Relaxed point defects in MnAg2Na4Cl8 (Pmmm)

Each is one defect in a periodic cell, named by the atoms that it adds and removes. Nearby atoms may have rearranged, and its site needn't be the most stable one. Unless it was free, the lattice is the bulk crystal's, which may come from another functional.

One Ag vacancy (Ag7Cl32Mn4Na16, net moment 19.5 μB), relaxed in r2SCAN+rVV10:
59
Lattice="7.9651 0 7.6642 -7.9651 0 7.6642 0 -10.9848 -22.9926" pbc="T T T"
Cl -1.709 -10.977 -21.07
Cl 1.709 -10.977 -21.07
Cl 0 -8.45 -15.328
Na -2.062 -8.268 -13.401
Na 2.062 -8.268 -13.401
Cl 0 -8.44 -11.509
Cl -3.983 -8.121 -11.496
Cl 3.983 -8.121 -11.496
Ag 0 -5.492 -11.423
Cl -1.709 -10.977 -9.587
Cl 1.709 -10.977 -9.587
Na -5.903 -8.268 -9.591
Na 5.903 -8.268 -9.591
Na -2.031 -8.221 -9.569
Na 2.031 -8.221 -9.569
Mn 0 -10.947 -7.664
Cl 0 -8.461 -7.664
Cl -3.992 -8.029 -7.664
Cl 3.992 -8.029 -7.664
Ag -3.888 -5.492 -7.664
Ag 3.888 -5.492 -7.664
Na -2.031 -8.221 -5.76
Na 2.031 -8.221 -5.76
Cl -1.913 -5.492 -5.667
Cl 1.913 -5.492 -5.667
Ag 0 -5.492 -3.905
Cl 0 -8.44 -3.819
Ag -3.983 -5.492 -3.832
Ag 3.983 -5.492 -3.832
Cl 0 -2.545 -3.819
Cl -6.052 -5.492 -1.997
Cl 6.052 -5.492 -1.997
Cl -1.822 -5.492 -1.924
Cl 1.822 -5.492 -1.924
Na -2.062 -2.717 -1.927
Na 2.062 -2.717 -1.927
Ag 0 -5.492 0
Cl -3.973 -2.956 0
Cl 3.973 -2.956 0
Cl 0 -2.535 0
Cl -1.822 -5.492 1.924
Cl 1.822 -5.492 1.924
Na -5.934 -2.764 1.905
Na 5.934 -2.764 1.905
Na -2.062 -2.717 1.927
Na 2.062 -2.717 1.927
Cl -3.983 -2.864 3.832
Cl 3.983 -2.864 3.832
Cl 0 -2.545 3.819
Mn 0 0 3.832
Cl -1.709 -0.008 5.741
Cl 1.709 -0.008 5.741
Na -2.031 -2.764 5.76
Na 2.031 -2.764 5.76
Cl 0 -2.524 7.664
Mn 0 -0.038 7.664
Cl -1.709 -0.008 9.587
Cl 1.709 -0.008 9.587
Mn 0 0 11.496
